Relaxed structures: P21/c Ca3WO6(001) on P-3m1 MgBe2N2(10-11)

2 cells of Ca3WO6(001) on 4 of MgBe2N2(10-11), with [010] along [1-210]; the film is strained by +2.5% and +1.1% in the plane and −1.0% along its normal. The learned potential PET-MAD placed the film on the substrate, for up to three pairs of terminations. DFT then relaxed up to 6 Å on each side of the interface, with the rest of the substrate held and the rest of the film rigid, and the same atoms of each slab alone.

The interface (56 Be, 30 Ca, 28 Mg, 56 N, 60 O and 10 W atoms), relaxed in r2SCAN+rVV10:
240
Lattice="-5.8744 0 0 0 -11.3149 0 0 0 48" pbc="T T F"
Be -2.939 -9.276 6.83
Be -0.002 -9.276 6.83
Be -4.407 -3.618 6.83
Be -1.47 -3.618 6.83
N -4.407 -8.495 7.122
N -1.469 -8.495 7.122
N -2.938 -2.837 7.122
N -0.001 -2.837 7.122
Mg -2.937 -6.801 7.201
Mg 0 -6.801 7.201
Mg -4.406 -1.143 7.201
Mg -1.469 -1.143 7.201
N -2.938 -10.852 7.432
N -0.001 -10.852 7.432
N -4.407 -5.194 7.432
N -1.47 -5.194 7.432
Be -4.407 -10.118 7.978
Be -1.47 -10.118 7.978
Be -2.938 -4.461 7.978
Be -0.001 -4.461 7.978
Be -4.406 -8.151 8.872
Be -1.469 -8.151 8.872
Be -2.937 -2.494 8.872
Be 0 -2.494 8.872
N -2.938 -7.353 9.409
N -0.001 -7.353 9.409
N -4.406 -1.696 9.409
N -1.469 -1.696 9.409
Mg -4.406 -5.721 9.545
Mg -1.469 -5.721 9.545
Mg -2.937 -0.064 9.545
Mg 0 -0.064 9.545
N -4.406 -9.738 9.694
N -1.469 -9.738 9.694
N -2.937 -4.08 9.694
N 0 -4.08 9.694
Be -2.938 -8.934 10.215
Be 0 -8.934 10.215
Be -4.406 -3.276 10.215
Be -1.469 -3.276 10.215
Be -2.937 -7.013 11.135
Be 0 -7.013 11.135
Be -4.406 -1.355 11.135
Be -1.469 -1.355 11.135
N -4.406 -6.204 11.677
N -1.469 -6.204 11.677
N -2.937 -0.546 11.677
N 0 -0.546 11.677
Mg -4.406 -10.232 11.806
Mg -1.469 -10.232 11.806
Mg -2.937 -4.575 11.806
Mg 0 -4.575 11.806
N -2.937 -8.604 11.935
N 0 -8.604 11.935
N -4.406 -2.946 11.935
N -1.469 -2.946 11.935
Be -4.406 -7.794 12.477
Be -1.469 -7.794 12.477
Be -2.937 -2.136 12.477
Be 0 -2.136 12.477
Be -4.406 -5.869 13.407
Be -1.469 -5.869 13.407
Be -2.937 -0.212 13.407
Be 0 -0.212 13.407
N -4.406 -10.717 13.949
N -1.469 -10.717 13.949
N -2.937 -5.06 13.949
N 0 -5.06 13.949
Mg -2.937 -9.088 14.078
Mg 0 -9.088 14.078
Mg -4.406 -3.431 14.078
Mg -1.469 -3.431 14.078
N -4.406 -7.46 14.207
N -1.469 -7.46 14.207
N -2.937 -1.802 14.207
N 0 -1.802 14.207
Be -2.937 -6.65 14.749
Be 0 -6.65 14.749
Be -4.406 -0.993 14.749
Be -1.469 -0.993 14.749
Be -4.406 -10.383 15.679
Be -1.469 -10.383 15.679
Be -2.937 -4.726 15.679
Be 0 -4.726 15.679
N -2.937 -9.574 16.221
N 0 -9.574 16.221
N -4.406 -3.916 16.221
N -1.469 -3.916 16.221
Mg -4.406 -7.945 16.35
Mg -1.469 -7.945 16.35
Mg -2.937 -2.287 16.35
Mg 0 -2.287 16.35
N -2.937 -6.316 16.48
N 0 -6.316 16.48
N -4.406 -0.659 16.48
N -1.469 -0.659 16.48
Be -2.937 -11.164 17.021
Be 0 -11.164 17.021
Be -4.406 -5.507 17.021
Be -1.469 -5.507 17.021
Be -2.897 -9.241 17.947
Be -4.444 -3.579 17.938
Be -1.479 -3.582 17.947
Be -5.867 -9.243 17.955
N -0.035 -2.77 18.45
N -4.382 -8.464 18.538
N -1.437 -8.431 18.456
N -2.956 -2.805 18.533
Mg -5.845 -6.804 18.633
Mg -2.935 -6.817 18.626
Mg -4.409 -1.157 18.631
Mg -1.495 -1.143 18.639
N -4.425 -5.165 18.744
N -1.505 -5.162 18.741
N -5.841 -10.82 18.759
N -2.917 -10.824 18.756
Be -4.346 -10.039 19.226
Be -3.005 -4.376 19.217
Be -1.451 -10.014 19.309
Be -0.011 -4.351 19.288
Be -1.391 -8.093 20.17
Be -0.081 -2.438 20.169
Be -4.339 -8.043 20.292
Be -2.998 -2.396 20.297
N -2.87 -7.272 20.708
N -4.464 -1.618 20.683
N -5.852 -7.294 20.79
Mg -1.513 -5.65 20.774
N -1.492 -1.65 20.826
Mg -5.841 -0.018 20.847
N -0.084 -4.014 20.945
N -1.379 -9.667 20.975
Mg -4.489 -5.697 21.095
Mg -2.873 -0.055 21.094
N -4.285 -9.716 21.282
N -3.061 -4.066 21.272
Be -5.87 -8.899 21.599
Be -2.684 -8.711 21.6
Be -1.46 -3.286 21.602
Be -4.651 -3.047 21.57
O -5.68 -8.831 23.214
O -2.731 -8.498 23.215
O -4.652 -5.556 23.249
O -1.61 -3.354 23.22
O -4.592 -2.792 23.17
O -2.844 -11.301 23.264
Ca -0.742 -6.91 23.273
W -4.062 -9.874 23.38
W -3.346 -4.196 23.399
Ca -0.947 -1.334 23.409
O -5.321 -11.192 23.949
O -2.276 -5.625 24.076
Ca -3.762 -7.04 25.116
O -3.977 -9.347 25.196
O -3.344 -3.571 25.195
Ca -4.06 -1.361 25.222
Ca -0.63 -9.681 25.378
O -0.309 -7.372 25.468
Ca -1.044 -4.191 25.486
O -0.392 -2.022 25.532
O -2.316 -0.464 26.635
O -2.386 -6.164 26.834
O -5.554 -11.11 26.956
O -5.626 -5.329 27.015
Ca -3.575 -9.925 27.316
W -0.686 -6.98 27.3
Ca -3.654 -4.23 27.338
W -0.724 -1.36 27.29
O -1.658 -8.67 27.508
O -1.759 -2.955 27.694
O -4.998 -7.98 27.855
O -4.998 -2.322 27.855
O -1.057 -6.396 29.082
O -1.057 -0.739 29.082
Ca -0.397 -9.803 29.218
Ca -0.397 -4.146 29.218
Ca -3.338 -7.137 29.316
Ca -3.338 -1.48 29.316
O -3.994 -10.546 29.456
O -3.994 -4.889 29.456
O -2.074 -8.951 30.673
O -2.074 -3.293 30.673
O -4.71 -8.32 30.841
O -4.71 -2.663 30.841
W -3.671 -9.893 31.24
Ca -0.735 -7.066 31.241
W -3.671 -4.235 31.24
Ca -0.735 -1.409 31.241
O -2.635 -5.81 31.641
O -2.635 -0.152 31.641
O -5.27 -10.837 31.805
O -5.27 -5.18 31.805
O -3.348 -9.24 33.025
O -3.348 -3.583 33.025
Ca -4.006 -6.991 33.166
Ca -4.006 -1.333 33.166
Ca -1.073 -9.988 33.26
Ca -1.073 -4.33 33.26
O -0.413 -7.736 33.399
O -0.413 -2.079 33.399
O -2.343 -6.148 34.627
O -2.343 -0.491 34.627
O -5.588 -11.165 34.789
O -5.588 -5.508 34.789
Ca -3.671 -9.917 35.185
W -0.734 -7.091 35.185
Ca -3.671 -4.26 35.185
W -0.734 -1.434 35.185
O -1.754 -8.672 35.579
O -1.754 -3.014 35.579
O -4.998 -8.03 35.743
O -4.998 -2.372 35.743
O -1.062 -6.451 36.959
O -1.062 -0.793 36.959
Ca -0.385 -9.871 37.095
Ca -0.385 -4.214 37.095
Ca -3.337 -7.191 37.197
Ca -3.337 -1.533 37.197
O -3.974 -10.603 37.317
O -3.974 -4.946 37.317
O -1.983 -9.131 38.661
O -1.983 -3.474 38.661
O -4.646 -8.405 38.755
O -4.646 -2.748 38.755
W -3.676 -10.047 39.142
Ca -0.76 -7.109 39.136
W -3.676 -4.39 39.142
Ca -0.76 -1.452 39.136
O -2.738 -6.027 39.459
O -2.738 -0.37 39.459
O -5.318 -10.909 39.636
O -5.318 -5.252 39.636
Ca -4.13 -7.342 40.849
Ca -4.13 -1.684 40.849
Ca -1.04 -9.759 40.854
O -3.346 -9.487 40.922
Ca -1.04 -4.101 40.854
O -3.346 -3.829 40.922
O -0.363 -7.769 41.218
O -0.363 -2.111 41.218

The strained slab of P21/c Ca3WO6(001) alone (30 Ca, 60 O and 10 W atoms), relaxed in r2SCAN+rVV10:
100
Lattice="-5.8744 0 0 0 -11.3149 0 0 0 32" pbc="T T F"
O -2.268 -3.32 6.748
O -2.263 -8.975 6.753
O -4.831 -8.367 7.251
Ca -0.888 -7.119 7.287
O -4.832 -2.709 7.251
Ca -0.89 -1.466 7.286
W -3.648 -9.694 7.677
W -3.65 -4.037 7.677
O -5.134 -10.937 7.875
O -5.136 -5.279 7.876
O -2.541 -11.304 7.955
O -2.543 -5.647 7.956
O -3.278 -9.08 9.342
Ca -4.067 -6.862 9.294
O -3.277 -3.421 9.341
Ca -4.068 -1.205 9.293
Ca -0.961 -10.047 9.354
Ca -0.965 -4.39 9.363
O -0.504 -7.692 9.526
O -0.504 -2.034 9.525
O -2.333 -6.11 10.827
O -2.336 -0.456 10.829
O -5.539 -11.173 10.915
O -5.537 -5.516 10.917
W -0.749 -7.092 11.337
W -0.75 -1.434 11.336
Ca -3.639 -9.914 11.417
Ca -3.64 -4.255 11.417
O -1.75 -8.658 11.772
O -1.748 -3.003 11.77
O -5.003 -8.02 11.903
O -5.003 -2.362 11.903
O -1.062 -6.437 13.131
O -1.062 -0.779 13.131
Ca -0.402 -9.844 13.267
Ca -0.402 -4.186 13.267
Ca -3.343 -7.177 13.364
Ca -3.343 -1.52 13.364
O -3.999 -10.587 13.504
O -3.999 -4.929 13.504
O -2.079 -8.991 14.722
O -2.079 -3.333 14.722
O -4.715 -8.361 14.89
O -4.715 -2.703 14.89
W -3.676 -9.933 15.289
Ca -0.739 -7.106 15.29
W -3.676 -4.275 15.289
Ca -0.739 -1.449 15.29
O -2.639 -5.85 15.69
O -2.639 -0.193 15.69
O -5.274 -10.877 15.854
O -5.274 -5.22 15.854
O -3.353 -9.281 17.074
O -3.353 -3.623 17.074
Ca -4.011 -7.031 17.215
Ca -4.011 -1.373 17.215
Ca -1.077 -10.028 17.309
Ca -1.077 -4.371 17.309
O -0.418 -7.776 17.447
O -0.418 -2.119 17.447
O -2.347 -6.188 18.676
O -2.347 -0.531 18.676
O -5.593 -11.205 18.838
O -5.593 -5.548 18.838
Ca -3.676 -9.958 19.233
W -0.739 -7.131 19.234
Ca -3.676 -4.3 19.233
W -0.739 -1.474 19.234
O -1.759 -8.712 19.627
O -1.759 -3.055 19.627
O -5.003 -8.07 19.791
O -5.003 -2.413 19.791
O -1.067 -6.491 21.008
O -1.067 -0.834 21.008
Ca -0.39 -9.911 21.144
Ca -0.39 -4.254 21.144
Ca -3.341 -7.231 21.246
Ca -3.341 -1.573 21.246
O -3.979 -10.643 21.366
O -3.979 -4.986 21.366
O -1.988 -9.171 22.71
O -1.988 -3.514 22.71
O -4.651 -8.445 22.804
O -4.651 -2.788 22.804
W -3.68 -10.088 23.191
Ca -0.764 -7.149 23.185
W -3.68 -4.43 23.191
Ca -0.764 -1.492 23.185
O -2.743 -6.068 23.508
O -2.743 -0.41 23.508
O -5.322 -10.95 23.685
O -5.322 -5.292 23.685
Ca -1.045 -9.799 24.903
Ca -4.135 -7.382 24.898
Ca -1.045 -4.142 24.903
Ca -4.135 -1.724 24.898
O -3.35 -9.527 24.971
O -3.35 -3.87 24.971
O -0.367 -7.809 25.267
O -0.367 -2.152 25.267

The interface (56 Be, 30 Ca, 28 Mg, 56 N, 60 O and 10 W atoms), relaxed in r2SCAN+rVV10:
240
Lattice="-5.8744 0 0 0 -11.3149 0 0 0 48" pbc="T T F"
Be -2.939 -9.276 6.53
Be -0.002 -9.276 6.53
Be -4.407 -3.618 6.53
Be -1.47 -3.618 6.53
N -4.407 -8.495 6.822
N -1.469 -8.495 6.822
N -2.938 -2.837 6.822
N -0.001 -2.837 6.822
Mg -2.937 -6.801 6.901
Mg 0 -6.801 6.901
Mg -4.406 -1.143 6.901
Mg -1.469 -1.143 6.901
N -2.938 -10.852 7.132
N -0.001 -10.852 7.132
N -4.407 -5.194 7.132
N -1.47 -5.194 7.132
Be -4.407 -10.118 7.678
Be -1.47 -10.118 7.678
Be -2.938 -4.461 7.678
Be -0.001 -4.461 7.678
Be -4.406 -8.151 8.572
Be -1.469 -8.151 8.572
Be -2.937 -2.494 8.572
Be 0 -2.494 8.572
N -2.938 -7.353 9.109
N -0.001 -7.353 9.109
N -4.406 -1.696 9.109
N -1.469 -1.696 9.109
Mg -4.406 -5.721 9.245
Mg -1.469 -5.721 9.245
Mg -2.937 -0.064 9.245
Mg 0 -0.064 9.245
N -4.406 -9.738 9.394
N -1.469 -9.738 9.394
N -2.937 -4.08 9.394
N 0 -4.08 9.394
Be -2.938 -8.934 9.915
Be 0 -8.934 9.915
Be -4.406 -3.276 9.915
Be -1.469 -3.276 9.915
Be -2.937 -7.013 10.835
Be 0 -7.013 10.835
Be -4.406 -1.355 10.835
Be -1.469 -1.355 10.835
N -4.406 -6.204 11.377
N -1.469 -6.204 11.377
N -2.937 -0.546 11.377
N 0 -0.546 11.377
Mg -4.406 -10.232 11.506
Mg -1.469 -10.232 11.506
Mg -2.937 -4.575 11.506
Mg 0 -4.575 11.506
N -2.937 -8.604 11.636
N 0 -8.604 11.636
N -4.406 -2.946 11.636
N -1.469 -2.946 11.636
Be -4.406 -7.794 12.177
Be -1.469 -7.794 12.177
Be -2.937 -2.136 12.177
Be 0 -2.136 12.177
Be -4.406 -5.869 13.107
Be -1.469 -5.869 13.107
Be -2.937 -0.212 13.107
Be 0 -0.212 13.107
N -4.406 -10.717 13.649
N -1.469 -10.717 13.649
N -2.937 -5.06 13.649
N 0 -5.06 13.649
Mg -2.937 -9.088 13.778
Mg 0 -9.088 13.778
Mg -4.406 -3.431 13.778
Mg -1.469 -3.431 13.778
N -4.406 -7.46 13.907
N -1.469 -7.46 13.907
N -2.937 -1.802 13.907
N 0 -1.802 13.907
Be -2.937 -6.65 14.449
Be 0 -6.65 14.449
Be -4.406 -0.993 14.449
Be -1.469 -0.993 14.449
Be -4.406 -10.383 15.379
Be -1.469 -10.383 15.379
Be -2.937 -4.726 15.379
Be 0 -4.726 15.379
N -2.937 -9.574 15.921
N 0 -9.574 15.921
N -4.406 -3.916 15.921
N -1.469 -3.916 15.921
Mg -4.406 -7.945 16.05
Mg -1.469 -7.945 16.05
Mg -2.937 -2.287 16.05
Mg 0 -2.287 16.05
N -2.937 -6.316 16.18
N 0 -6.316 16.18
N -4.406 -0.659 16.18
N -1.469 -0.659 16.18
Be -2.937 -11.164 16.721
Be 0 -11.164 16.721
Be -4.406 -5.507 16.721
Be -1.469 -5.507 16.721
Be -2.944 -9.239 17.648
Be -0.015 -9.238 17.648
Be -4.395 -3.591 17.645
Be -1.455 -3.588 17.657
N -4.434 -8.449 18.219
N -1.478 -8.436 18.173
N -2.901 -2.787 18.208
N -0.005 -2.78 18.197
Mg -5.856 -6.781 18.329
Mg -2.982 -6.804 18.344
Mg -4.393 -1.178 18.328
Mg -1.463 -1.14 18.32
N -4.391 -5.159 18.431
N -1.46 -5.168 18.445
N -2.954 -10.828 18.45
N -0.002 -10.824 18.455
Be -4.414 -10.017 18.961
Be -1.49 -10.03 18.983
Be -5.817 -4.369 18.997
Be -2.949 -4.374 18.986
Be -1.465 -8.05 19.857
Be -0.041 -2.386 19.946
Be -4.538 -8.101 20.004
Be -2.805 -2.416 19.981
N -4.385 -1.712 20.403
N -2.941 -7.349 20.456
N -0.076 -7.272 20.491
Mg -1.441 -5.611 20.465
N -1.434 -1.581 20.547
Mg -5.861 -11.275 20.575
Mg -2.997 -0.072 20.628
N -1.524 -9.727 20.683
N -5.817 -4.064 20.752
N -2.89 -4.052 20.821
Be -4.36 -3.337 20.754
N -4.418 -9.681 20.881
Be -2.929 -8.941 20.922
Mg -4.362 -5.868 21.021
Be -0.365 -8.743 21.442
Be -1.332 -3.198 21.484
O -0.644 -8.534 22.992
O -1.026 -2.972 23.031
O -3.925 -6.573 23.219
Ca -1.521 -6.532 23.294
Ca -4.604 -3.294 23.317
Ca -1.486 -0.866 23.323
Ca -4.384 -8.982 23.373
O -3.741 -1.147 23.351
O -5.732 -11.013 24.534
O -0.003 -5.413 24.651
O -3.113 -10.283 24.79
O -3.285 -4.524 24.837
Ca -1.126 -9.182 25.087
W -4.178 -6.191 25.078
Ca -1.256 -3.522 25.14
W -4.121 -0.585 25.096
O -2.475 -7.162 25.426
O -5.165 -2.192 25.443
O -5.074 -7.871 25.47
O -2.487 -1.536 25.653
O -4.458 -11.3 26.91
O -4.447 -5.665 26.908
Ca -3.781 -9.078 27.023
Ca -3.81 -3.399 27.014
Ca -0.863 -6.402 27.097
Ca -0.856 -0.737 27.148
O -1.511 -9.804 27.254
O -1.536 -4.184 27.277
O -5.476 -8.223 28.472
O -5.476 -2.566 28.472
O -2.238 -7.593 28.64
O -2.238 -1.935 28.64
W -1.199 -9.165 29.039
Ca -4.137 -6.338 29.039
W -1.199 -3.508 29.039
Ca -4.137 -0.681 29.039
O -0.162 -10.74 29.439
O -0.162 -5.083 29.439
O -2.798 -10.11 29.604
O -2.798 -4.452 29.604
O -0.876 -8.513 30.823
O -0.876 -2.856 30.823
Ca -1.534 -6.263 30.965
Ca -1.534 -0.606 30.965
Ca -4.475 -9.261 31.058
Ca -4.475 -3.603 31.058
O -3.815 -7.009 31.197
O -3.815 -1.351 31.197
O -5.745 -11.078 32.425
O -5.745 -5.421 32.425
O -3.116 -10.438 32.588
O -3.116 -4.78 32.588
Ca -1.199 -9.19 32.983
W -4.136 -6.364 32.984
Ca -1.199 -3.533 32.983
W -4.136 -0.706 32.984
O -5.157 -7.944 33.377
O -5.157 -2.287 33.377
O -2.526 -7.303 33.541
O -2.526 -1.645 33.541
O -4.46 -5.719 34.769
O -4.46 -0.062 34.769
Ca -3.799 -9.126 34.905
Ca -3.799 -3.469 34.905
Ca -0.866 -6.46 35.002
Ca -0.866 -0.802 35.002
O -1.522 -9.869 35.142
O -1.522 -4.212 35.142
O -5.476 -8.274 36.36
O -5.476 -2.616 36.36
O -2.238 -7.643 36.528
O -2.238 -1.986 36.528
W -1.217 -9.203 36.94
Ca -4.114 -6.384 36.866
W -1.217 -3.545 36.94
Ca -4.114 -0.727 36.866
O -0.129 -10.777 37.369
O -2.799 -10.183 37.446
O -0.129 -5.119 37.369
O -2.799 -4.526 37.446
O -0.959 -8.6 38.746
O -0.959 -2.942 38.746
O -3.749 -7.224 38.945
Ca -1.427 -6.245 38.935
O -3.749 -1.566 38.945
Ca -1.427 -0.587 38.935
Ca -4.536 -9.442 38.978
Ca -4.536 -3.784 38.978
O -3.014 -10.641 40.329
O -3.014 -4.984 40.329
O -5.608 -11.009 40.407
O -5.608 -5.351 40.407
W -4.123 -6.597 40.607
W -4.123 -0.939 40.607
Ca -1.364 -9.163 40.989
Ca -1.364 -3.505 40.989
O -5.307 -7.911 41.056
O -5.307 -2.253 41.056
O -2.736 -7.313 41.529
O -2.736 -1.655 41.529

The strained slab of P21/c Ca3WO6(001) alone (30 Ca, 60 O and 10 W atoms), relaxed in r2SCAN+rVV10:
100
Lattice="-5.8744 0 0 0 -11.3149 0 0 0 32" pbc="T T F"
O -0.852 -8.471 6.748
O -0.852 -2.814 6.748
O -3.833 -6.78 7.04
O -3.833 -1.123 7.04
Ca -4.632 -8.914 7.11
Ca -1.537 -6.485 7.095
Ca -4.632 -3.257 7.11
Ca -1.537 -0.828 7.095
O -5.808 -10.995 8.31
O -5.808 -5.337 8.31
O -3.227 -10.224 8.486
O -3.227 -4.566 8.486
Ca -1.252 -9.138 8.82
W -4.166 -6.201 8.815
Ca -1.252 -3.481 8.82
W -4.166 -0.544 8.815
O -5.139 -7.841 9.208
O -5.139 -2.183 9.208
O -2.482 -7.121 9.306
O -2.482 -1.463 9.306
O -4.465 -11.293 10.636
O -4.465 -5.636 10.636
Ca -3.823 -9.047 10.759
Ca -3.823 -3.39 10.759
Ca -0.876 -6.374 10.869
Ca -0.876 -0.717 10.869
O -1.549 -9.798 10.995
O -1.549 -4.141 10.995
O -5.499 -8.207 12.204
O -5.499 -2.55 12.204
O -2.26 -7.577 12.372
O -2.26 -1.919 12.372
W -1.222 -9.149 12.771
Ca -4.159 -6.322 12.772
W -1.222 -3.491 12.771
Ca -4.159 -0.665 12.772
O -0.185 -10.724 13.172
O -0.185 -5.066 13.172
O -2.82 -10.093 13.336
O -2.82 -4.436 13.336
O -0.899 -8.497 14.556
O -0.899 -2.839 14.556
Ca -1.556 -6.247 14.697
Ca -1.556 -0.59 14.697
Ca -4.497 -9.244 14.791
Ca -4.497 -3.587 14.791
O -3.837 -6.992 14.93
O -3.837 -1.335 14.93
O -5.767 -11.062 16.158
O -5.767 -5.405 16.158
O -3.139 -10.421 16.321
O -3.139 -4.764 16.321
Ca -1.221 -9.174 16.716
W -4.159 -6.348 16.716
Ca -1.221 -3.516 16.716
W -4.159 -0.69 16.716
O -5.179 -7.928 17.11
O -5.179 -2.271 17.11
O -2.549 -7.286 17.274
O -2.549 -1.629 17.274
O -4.482 -5.703 18.502
O -4.482 -0.046 18.502
Ca -3.821 -9.11 18.638
Ca -3.821 -3.453 18.638
Ca -0.888 -6.444 18.735
Ca -0.888 -0.786 18.735
O -1.544 -9.853 18.875
O -1.544 -4.196 18.875
O -5.499 -8.257 20.092
O -5.499 -2.6 20.092
O -2.26 -7.627 20.261
O -2.26 -1.969 20.261
Ca -4.137 -6.368 20.599
Ca -4.137 -0.711 20.599
W -1.24 -9.186 20.672
W -1.24 -3.529 20.672
O -0.152 -10.76 21.102
O -0.152 -5.103 21.102
O -2.821 -10.167 21.179
O -2.821 -4.51 21.179
O -0.982 -8.584 22.479
O -0.982 -2.926 22.479
Ca -4.558 -9.425 22.71
O -3.771 -7.207 22.678
Ca -1.449 -6.229 22.668
Ca -4.558 -3.768 22.71
O -3.771 -1.55 22.678
Ca -1.449 -0.571 22.668
O -5.63 -10.993 24.14
O -3.036 -10.625 24.062
O -5.63 -5.335 24.14
O -3.036 -4.968 24.062
W -4.146 -6.58 24.34
W -4.146 -0.923 24.34
Ca -1.386 -9.146 24.721
Ca -1.386 -3.489 24.721
O -5.33 -7.895 24.789
O -5.33 -2.237 24.789
O -2.759 -7.297 25.261
O -2.759 -1.639 25.261
